Relaxed structures: P-3m1 HfS2(0001) on C2/m MnPS3(001)

3 cells of HfS2(0001) on 1 of MnPS3(001), with [01-10] along [1-10]; the film is strained by −4.1% and −4.1% in the plane and +4.0% along its normal. The learned potential PET-MAD placed the film on the substrate, for up to three pairs of terminations. DFT then relaxed up to 6 Å on each side of the interface, with the rest of the substrate held and the rest of the film rigid, and the same atoms of each slab alone.

The interface (12 Hf, 6 Mn, 6 P and 42 S atoms), relaxed in r2SCAN+rVV10:
66
Lattice="3.0137 -5.2192 0 6.0274 0 0 0 0 53.76" pbc="T T F"
S 3.032 -3.523 6.584
S 6.046 -1.696 6.584
S 3.108 0 6.592
P 5.069 0 7.104
Mn 5.066 -3.475 8.201
Mn 2.052 -1.744 8.201
P 5.063 0 9.298
S 7.1 -3.523 9.818
S 4.086 -1.696 9.818
S 0.997 0 9.81
S 5.019 -3.523 13.081
S 2.006 -1.696 13.081
S 5.095 0 13.088
P 1.029 0 13.6
Mn 7.054 -3.475 14.698
Mn 4.04 -1.744 14.698
P 1.023 0 15.795
S 3.06 -3.523 16.315
S 6.074 -1.696 16.315
S 2.985 0 16.307
S 7.009 -3.519 19.576
S 3.995 -1.7 19.577
S 1.05 -0.001 19.586
P 3.016 0 20.096
Mn 3.013 -3.476 21.197
Mn 6.026 -1.744 21.197
P 3.014 0 22.296
S 5.044 -3.519 22.816
S 2.032 -1.7 22.815
S 4.978 -0.001 22.812
S 7.037 -3.485 25.947
S 4.022 -1.746 25.947
S 1.008 -0.005 25.947
Hf 6.032 -1.746 27.45
Hf 3.019 -3.486 27.452
Hf 3.018 -0.007 27.453
S 5.027 -3.485 28.955
S 2.012 -1.745 28.955
S 5.026 -0.006 28.955
S 4.019 -5.215 31.952
S 7.033 -3.475 31.952
S 4.019 -1.736 31.952
Hf 6.029 -5.214 33.459
Hf 3.015 -3.475 33.459
Hf 6.029 -1.735 33.459
S 8.035 -5.214 34.965
S 5.022 -3.474 34.965
S 2.008 -1.734 34.965
S 4.019 -5.215 38.071
S 7.033 -3.475 38.071
S 4.019 -1.736 38.071
Hf 6.029 -5.214 39.578
Hf 3.015 -3.475 39.578
Hf 6.029 -1.735 39.578
S 8.035 -5.214 41.084
S 5.022 -3.474 41.084
S 2.008 -1.734 41.084
S 4.024 -5.21 44.132
S 7.038 -3.47 44.132
S 4.024 -1.73 44.132
Hf 6.032 -5.216 45.633
Hf 3.018 -3.476 45.633
Hf 6.032 -1.736 45.633
S 8.041 -5.21 47.139
S 5.027 -3.47 47.139
S 2.014 -1.73 47.139

The strained slab of P-3m1 HfS2(0001) alone (12 Hf and 24 S atoms), relaxed in r2SCAN+rVV10:
36
Lattice="3.0137 -5.2192 0 6.0274 0 0 0 0 34.56" pbc="T T F"
S 4.021 -5.215 6.66
S 7.034 -3.477 6.66
S 4.019 -1.736 6.661
Hf 3.018 -3.479 8.168
Hf 6.032 -1.74 8.164
Hf 3.018 0 8.171
S 8.038 -5.215 9.67
S 5.024 -3.474 9.67
S 2.009 -1.736 9.669
S 4.019 -5.215 12.713
S 7.033 -3.475 12.713
S 4.019 -1.735 12.713
Hf 6.028 -5.214 14.219
Hf 3.015 -3.474 14.219
Hf 6.028 -1.735 14.219
S 8.035 -5.214 15.725
S 5.021 -3.474 15.725
S 2.007 -1.734 15.725
S 4.019 -5.215 18.832
S 7.033 -3.475 18.832
S 4.019 -1.735 18.832
Hf 6.028 -5.214 20.338
Hf 3.015 -3.474 20.338
Hf 6.028 -1.735 20.338
S 8.035 -5.214 21.844
S 5.021 -3.474 21.844
S 2.007 -1.734 21.844
S 4.024 -5.21 24.892
S 7.037 -3.47 24.892
S 4.024 -1.73 24.892
Hf 6.031 -5.215 26.394
Hf 3.017 -3.476 26.394
Hf 6.031 -1.736 26.394
S 8.041 -5.21 27.9
S 5.027 -3.47 27.9
S 2.013 -1.73 27.9
